Relaxed structures: R-3 Zn2SiO4(21-31) on R-3m SnSb2Te4(0001)

1 cell of Zn2SiO4(21-31) on 8 of SnSb2Te4(0001), with [1-10-1] along [1-210]; the film is strained by +3.7% and −1.2% in the plane and −1.6% along its normal. The learned potential PET-MAD placed the film on the substrate, for up to three pairs of terminations. DFT then relaxed up to 6 Å on each side of the interface, with the rest of the substrate held and the rest of the film rigid, and the same atoms of each slab alone.

The interface (120 O, 32 Sb, 30 Si, 16 Sn, 64 Te and 60 Zn atoms), relaxed in r2SCAN+rVV10:
322
Lattice="8.6659 0 0 0 15.0097 0 0 0 60.48" pbc="T T F"
Te 2.168 1.255 6.958
Te 6.501 1.255 6.958
Te 0.002 5.007 6.958
Te 4.335 5.007 6.958
Te 2.168 8.76 6.958
Te 6.501 8.76 6.958
Te 0.002 12.512 6.958
Te 4.335 12.512 6.958
Sb 0.004 0.007 8.623
Sb 4.337 0.007 8.623
Sb 2.171 3.759 8.623
Sb 6.503 3.759 8.623
Sb 0.004 7.511 8.623
Sb 4.337 7.511 8.623
Sb 2.171 11.264 8.623
Sb 6.503 11.264 8.623
Te 4.331 2.504 10.606
Te 8.664 2.504 10.606
Te 2.165 6.256 10.606
Te 6.498 6.256 10.606
Te 4.331 10.009 10.606
Te 8.664 10.009 10.606
Te 2.165 13.761 10.606
Te 6.498 13.761 10.606
Sn 2.167 1.251 12.479
Sn 6.499 1.251 12.479
Sn 0 5.003 12.479
Sn 4.333 5.003 12.479
Sn 2.167 8.756 12.479
Sn 6.499 8.756 12.479
Sn 0 12.508 12.479
Sn 4.333 12.508 12.479
Te 0 0 14.36
Te 4.333 0 14.36
Te 2.167 3.752 14.36
Te 6.499 3.752 14.36
Te 0 7.505 14.36
Te 4.333 7.505 14.36
Te 2.167 11.257 14.36
Te 6.499 11.257 14.36
Sb 0 2.502 16.335
Sb 4.333 2.502 16.335
Sb 2.167 6.254 16.335
Sb 6.499 6.254 16.335
Sb 0 10.006 16.335
Sb 4.333 10.006 16.335
Sb 2.167 13.759 16.335
Sb 6.499 13.759 16.335
Te 2.167 1.251 17.993
Te 6.499 1.251 17.993
Te 0 5.003 17.993
Te 4.333 5.003 17.993
Te 2.167 8.756 17.993
Te 6.499 8.756 17.993
Te 0 12.508 17.993
Te 4.333 12.508 17.993
Te 0 0 21.069
Te 4.333 0 21.069
Te 2.167 3.752 21.069
Te 6.499 3.752 21.069
Te 0 7.505 21.069
Te 4.333 7.505 21.069
Te 2.167 11.257 21.069
Te 6.499 11.257 21.069
Sb 0 2.502 22.727
Sb 4.333 2.502 22.727
Sb 2.167 6.254 22.727
Sb 6.499 6.254 22.727
Sb 0 10.006 22.727
Sb 4.333 10.006 22.727
Sb 2.167 13.759 22.727
Sb 6.499 13.759 22.727
Te 2.167 1.251 24.702
Te 6.499 1.251 24.702
Te 0 5.003 24.702
Te 4.333 5.003 24.702
Te 2.167 8.756 24.702
Te 6.499 8.756 24.702
Te 0 12.508 24.702
Te 4.333 12.508 24.702
Sn 0 0 26.583
Sn 4.333 0 26.583
Sn 2.167 3.752 26.583
Sn 6.499 3.752 26.583
Sn 0 7.505 26.583
Sn 4.333 7.505 26.583
Sn 2.167 11.257 26.583
Sn 6.499 11.257 26.583
Te 6.504 6.205 28.446
Te 0.002 10.018 28.374
Te 4.329 10.009 28.393
Te 2.195 13.758 28.435
Te 2.171 6.223 28.464
Te 6.489 13.785 28.507
Te 4.336 2.521 28.585
Te 8.64 2.461 28.556
Sb 4.371 4.857 30.439
Sb 8.555 5.175 30.403
Sb 6.473 8.844 30.403
Sb 0.042 12.493 30.41
Sb 6.567 1.117 30.461
Sb 2.11 1.181 30.518
Sb 2.126 8.85 30.479
Sb 4.296 12.391 30.47
Te 2.184 3.725 31.991
Te 6.582 11.2 32.034
Te 8.623 7.612 32.106
Te 6.513 3.775 32.166
Te 4.329 7.803 32.183
Te 2.135 11.233 32.167
Te 4.277 14.846 32.163
Te 0.002 14.898 32.166
Zn 4.729 9.678 34.052
O 3.896 5.694 34.153
O 1.423 1.411 34.38
Zn 2.674 2.848 34.447
O 4.583 11.485 34.394
Zn 5.668 5.18 34.478
O 7.114 12.3 34.492
O 6.859 6.636 34.613
O 1.602 6.837 34.683
O 4.398 1.933 34.929
O 1.722 12.031 34.913
Zn 0.1 12.943 35.048
Zn 3.942 15.005 34.953
Si 2.744 5.858 35.277
Si 5.71 12.225 35.291
Zn 0.893 8.321 35.459
O 5.205 8.58 35.525
O 2.223 4.329 35.595
O 5.255 13.778 35.653
Si 1.104 0.737 35.814
Si 6.57 7.693 35.775
O 8.489 14.715 35.79
O 7.795 8.801 35.889
O 5.622 4.022 36.052
O 2.156 9.652 36.146
O 2.457 14.87 36.16
Si 5.03 2.53 36.327
Si 1.866 11.273 36.33
Zn 6.687 14.748 36.593
O 3.255 6.545 36.708
Zn 3.661 8.441 36.727
O 5.961 11.387 36.689
O 6.26 1.609 36.895
O 0.815 1.892 36.938
Zn 7.529 10.336 37.08
O 0.384 11.559 37.053
O 6.424 6.968 37.239
Zn 2.055 3.35 37.276
O 2.973 11.934 37.332
O 3.832 2.526 37.436
Zn 6.113 5.086 37.604
Zn 2.877 13.836 37.747
Zn 7.819 2.286 37.883
Zn 4.593 11.127 38.042
O 6.887 13.782 38.278
O 7.68 4.179 38.351
O 4.282 9.237 38.367
Zn 8.588 12.857 38.463
O 1.603 4.718 38.558
Zn 3.123 5.922 38.572
O 4.403 14.603 38.693
O 1.243 14.256 38.76
Zn 6.997 7.693 38.945
O 7.6 9.56 38.898
O 4.743 4.925 38.967
Zn 3.958 1.448 39.056
Si 0.151 4.875 39.293
Si 5.644 13.739 39.338
O 8.214 1.254 39.496
O 8.461 6.46 39.541
O 5.156 12.203 39.561
Si 0.93 0.443 39.823
O 2.848 7.457 39.776
Si 4.089 8.532 39.832
O 2.171 1.519 39.876
O 5.221 2.513 40.118
O 8.53 11.782 40.093
O 5.473 7.726 40.162
Si 8.032 10.248 40.321
Si 4.868 4.101 40.371
Zn 1.061 7.51 40.621
Zn 6.682 1.285 40.703
O 0.309 4.059 40.696
O 6.089 14.429 40.75
O 3.771 9.719 40.901
O 0.592 9.37 40.983
Zn 1.932 3.041 41.088
O 3.424 4.285 41.123
Zn 5.076 11.142 41.206
O 6.021 4.787 41.302
O 0.745 14.737 41.285
O 6.786 10.224 41.379
Zn 0.416 12.851 41.62
Zn 5.87 6.676 41.754
Zn 2.143 10.075 41.927
Zn 7.596 3.899 42.059
O 1.226 6.529 42.3
O 7.27 2.012 42.393
O 1.989 11.963 42.384
Zn 2.935 5.61 42.473
O 4.584 12.469 42.552
Zn 6.082 13.707 42.592
O 7.421 7.383 42.699
O 4.24 7.032 42.777
O 1.929 2.317 42.929
Zn 1.33 0.455 42.976
O 7.707 12.695 42.986
Zn 6.95 9.242 43.058
Si 3.145 12.65 43.311
Si 8.646 6.503 43.358
O 2.541 9.03 43.52
O 8.149 4.969 43.586
O 2.788 14.236 43.566
O 5.841 0.223 43.801
Si 3.924 8.219 43.847
Si 7.082 1.298 43.856
O 5.164 9.295 43.901
O 2.857 4.548 44.117
O 8.214 10.289 44.143
O 8.466 0.492 44.187
Si 2.359 3.014 44.345
Si 7.861 11.877 44.395
Zn 4.054 0.277 44.645
Zn 1.009 9.061 44.727
O 3.302 11.835 44.721
O 0.416 7.195 44.775
O 6.764 2.485 44.925
O 3.585 2.137 45.008
Zn 4.925 10.817 45.112
O 6.417 12.061 45.147
Zn 8.069 3.908 45.23
O 3.737 7.504 45.309
O 0.348 12.563 45.326
O 1.113 2.99 45.403
Zn 3.409 5.617 45.644
Zn 0.197 14.452 45.778
Zn 5.136 2.842 45.951
Zn 1.924 11.675 46.083
O 4.219 14.305 46.324
O 4.982 4.729 46.408
O 1.597 9.788 46.417
Zn 5.928 13.386 46.497
O 7.577 5.236 46.576
Zn 0.409 6.473 46.617
O 1.748 0.15 46.723
O 7.233 14.808 46.802
O 2.034 5.461 47.01
Zn 4.323 8.231 47.001
O 4.922 10.093 46.954
Zn 1.277 2.008 47.082
Si 6.138 5.416 47.335
Si 2.973 14.279 47.383
O 5.534 1.796 47.545
O 5.782 7.003 47.59
O 2.476 12.746 47.61
O 0.168 8 47.825
Si 6.917 0.986 47.872
O 8.157 2.061 47.925
Si 1.409 9.074 47.881
O 5.85 12.324 48.141
O 2.541 3.056 48.167
O 2.793 8.268 48.211
Si 2.188 4.643 48.419
Si 5.353 10.79 48.37
O 6.247 4.577 48.724
Zn 7.045 8.072 48.661
Zn 3.998 1.804 48.756
O 3.426 14.943 48.818
O 1.11 10.285 48.926
O 6.608 9.934 49.002
Zn 7.879 3.62 49.116
O 0.713 4.819 49.085
Zn 2.424 11.681 49.237
O 6.74 0.297 49.35
O 3.315 5.336 49.355
O 4.125 10.755 49.456
Zn 6.399 13.4 49.682
Zn 3.166 7.224 49.817
Zn 8.147 10.731 49.916
Zn 4.859 4.393 50.064
O 7.173 6.963 50.271
O 8.066 12.635 50.298
Zn 0.318 6.198 50.384
O 4.614 2.509 50.451
O 1.979 13.014 50.586
O 1.515 7.677 50.723
O 4.742 7.905 50.749
Zn 3.533 14.151 50.676
Zn 7.496 1.198 50.905
O 7.748 3.117 51.028
Zn 4.154 9.729 51.144
O 5.154 13.174 51.188
Si 5.93 6.95 51.345
Si 0.512 13.287 51.313
O 8.531 9.68 51.496
O 0.233 14.921 51.487
O 5.331 5.466 51.597
O 3.33 0.7 51.9
Si 4.53 1.834 51.943
Si 1.147 8.725 51.925
O 0.644 5.133 51.966
O 2.432 9.742 52.078
O 5.603 10.611 52.145
O 5.978 1.05 52.197
Zn 1.539 1.16 52.308
Si 8.514 3.772 52.368
Zn 6.987 9.357 52.517
Si 5.18 12.151 52.558
O 0.562 12.568 52.737
O 6.529 7.503 52.764
Zn 2.086 11.526 52.805
O 0.664 2.575 53.039
Zn 6.271 14.47 52.976
O 4.337 2.939 53.072
Zn 5.66 4.204 53.052
Zn 8.293 6.402 53.186
O 3.737 12.216 53.2
O 0.654 7.979 53.265
O 7.452 4.499 53.45
O 6.316 12.794 53.524

The strained slab of R-3 Zn2SiO4(21-31) alone (120 O, 30 Si and 60 Zn atoms), relaxed in r2SCAN+rVV10:
210
Lattice="8.6659 0 0 0 15.0097 0 0 0 33.6" pbc="T T F"
O 4.675 11.734 7.137
O 3.552 5.021 7.209
O 1.68 1.557 7.388
Zn 2.728 3.122 7.48
O 7.256 12.326 7.471
Zn 5.351 5.305 7.594
O 6.673 6.575 7.582
O 1.67 6.947 7.609
Zn 4.733 10.053 7.668
O 4.475 2.014 7.889
O 1.759 11.95 7.905
Zn 0.248 13.013 7.858
Zn 4.009 0.167 8.126
Si 5.809 12.379 8.108
Si 2.489 5.752 8.283
Zn 0.794 8.367 8.329
O 5.03 8.469 8.45
O 5.379 13.915 8.528
O 8.563 14.799 8.568
Si 1.186 0.802 8.721
O 1.688 4.396 8.689
Si 6.473 7.678 8.711
O 7.673 8.813 8.754
O 5.665 4.056 9.06
O 2.462 14.842 9.143
O 2.1 9.605 9.155
Si 5.071 2.568 9.309
Si 1.816 11.24 9.332
O 5.842 11.344 9.465
Zn 6.844 14.804 9.499
O 3.257 6.407 9.621
Zn 3.508 8.323 9.746
O 6.261 1.618 9.91
O 0.827 1.843 9.932
Zn 7.466 10.373 9.977
O 0.352 11.51 10.066
O 6.384 7.007 10.203
Zn 2.017 3.327 10.268
O 2.929 11.89 10.346
O 3.825 2.557 10.378
Zn 6.161 5.117 10.59
Zn 2.847 13.795 10.727
Zn 7.84 2.3 10.836
Zn 4.593 11.126 10.973
O 6.869 13.774 11.188
O 7.71 4.186 11.299
O 4.267 9.216 11.297
Zn 8.568 12.848 11.415
Zn 3.14 5.894 11.539
O 1.637 4.703 11.576
O 4.384 14.595 11.644
O 1.222 14.241 11.718
O 7.578 9.582 11.83
O 4.764 4.932 11.923
Zn 7.001 7.714 11.899
Zn 3.955 1.448 11.988
Si 0.167 4.878 12.251
Si 5.639 13.742 12.272
O 8.211 1.25 12.441
O 8.458 6.456 12.487
O 5.153 12.199 12.507
O 2.845 7.453 12.722
Si 0.927 0.439 12.768
O 2.168 1.515 12.822
Si 4.086 8.528 12.777
O 8.527 11.778 13.038
O 5.218 2.51 13.064
O 5.469 7.722 13.108
Si 4.864 4.097 13.316
Si 8.029 10.244 13.267
Zn 6.679 1.281 13.648
O 0.306 4.055 13.642
Zn 1.058 7.506 13.566
O 6.085 14.425 13.696
O 3.768 9.715 13.847
O 0.588 9.367 13.929
Zn 1.929 3.037 14.034
O 3.421 4.281 14.069
O 6.018 4.783 14.247
Zn 5.073 11.138 14.151
O 0.741 14.734 14.23
O 6.783 10.22 14.324
Zn 0.413 12.847 14.565
Zn 5.867 6.673 14.699
Zn 2.14 10.071 14.873
Zn 7.593 3.895 15.005
O 1.223 6.525 15.245
O 7.266 2.008 15.338
O 1.986 11.959 15.329
Zn 2.932 5.606 15.418
O 4.581 12.465 15.498
Zn 6.078 13.703 15.538
O 7.418 7.379 15.644
O 4.237 7.028 15.723
Zn 1.327 0.451 15.922
O 1.926 2.313 15.875
O 7.704 12.691 15.931
Zn 6.947 9.238 16.003
Si 8.643 6.499 16.304
Si 3.141 12.646 16.256
O 8.146 4.966 16.531
O 2.538 9.026 16.466
O 2.785 14.232 16.511
O 5.838 0.22 16.746
Si 7.079 1.294 16.802
Si 3.92 8.215 16.793
O 5.161 9.291 16.846
O 8.462 0.488 17.132
O 2.854 4.544 17.062
O 8.211 10.285 17.088
Si 2.356 3.01 17.291
Si 7.857 11.873 17.34
Zn 4.051 0.273 17.591
O 0.413 7.191 17.72
Zn 1.006 9.057 17.673
O 3.299 11.831 17.666
O 6.761 2.482 17.871
O 3.582 2.133 17.953
Zn 4.921 10.813 18.058
O 6.414 12.057 18.093
Zn 8.066 3.904 18.175
O 1.11 2.986 18.349
O 3.734 7.5 18.255
O 0.345 12.559 18.272
Zn 3.406 5.613 18.59
Zn 0.194 14.449 18.724
Zn 5.133 2.838 18.897
Zn 1.92 11.671 19.029
O 4.216 14.301 19.27
O 4.979 4.725 19.354
O 1.593 9.784 19.363
Zn 5.925 13.382 19.443
O 7.574 5.232 19.522
Zn 0.405 6.469 19.562
O 1.745 0.146 19.669
O 7.229 14.804 19.747
Zn 4.32 8.227 19.946
O 4.919 10.089 19.899
Zn 1.274 2.005 20.027
O 2.031 5.457 19.956
Si 6.134 5.412 20.281
Si 2.97 14.275 20.328
O 5.531 1.792 20.49
O 5.778 6.999 20.535
O 2.473 12.742 20.556
Si 6.913 0.982 20.817
O 0.165 7.996 20.771
Si 1.406 9.07 20.826
O 8.154 2.057 20.871
O 2.538 3.052 21.113
O 5.847 12.32 21.087
O 2.789 8.264 21.157
Si 5.349 10.786 21.315
Si 2.185 4.639 21.365
Zn 7.042 8.068 21.606
Zn 3.995 1.8 21.701
O 6.244 4.573 21.67
O 3.423 14.939 21.764
O 6.605 9.93 21.947
O 1.107 10.281 21.871
O 0.71 4.815 22.03
Zn 7.876 3.616 22.061
Zn 2.421 11.677 22.182
O 6.737 0.293 22.296
O 3.312 5.332 22.301
O 4.122 10.751 22.401
Zn 6.396 13.396 22.628
Zn 3.163 7.22 22.763
Zn 8.144 10.727 22.861
Zn 4.856 4.389 23.01
O 7.17 6.96 23.217
O 8.063 12.631 23.243
Zn 0.315 6.194 23.33
O 4.611 2.505 23.397
O 1.976 13.011 23.531
Zn 3.53 14.147 23.621
O 1.512 7.673 23.669
O 4.739 7.901 23.694
Zn 7.493 1.194 23.851
O 7.745 3.113 23.973
Zn 4.151 9.725 24.09
O 5.15 13.17 24.134
Si 5.927 6.946 24.29
Si 0.508 13.283 24.259
O 8.527 9.676 24.442
O 0.23 14.917 24.433
O 5.328 5.462 24.543
O 3.327 0.697 24.845
Si 4.526 1.83 24.889
O 0.641 5.129 24.912
Si 1.144 8.721 24.871
O 2.428 9.738 25.023
O 5.975 1.046 25.143
O 5.6 10.607 25.091
Zn 1.535 1.156 25.253
Si 8.51 3.768 25.314
Zn 6.983 9.353 25.462
Si 5.177 12.147 25.504
O 6.526 7.499 25.709
O 0.558 12.564 25.683
Zn 2.083 11.522 25.75
Zn 6.268 14.466 25.921
O 0.66 2.571 25.985
O 4.333 2.935 26.017
Zn 5.657 4.2 25.998
Zn 8.289 6.398 26.132
O 3.734 12.212 26.146
O 0.651 7.975 26.21
O 7.449 4.495 26.395
O 6.313 12.79 26.469
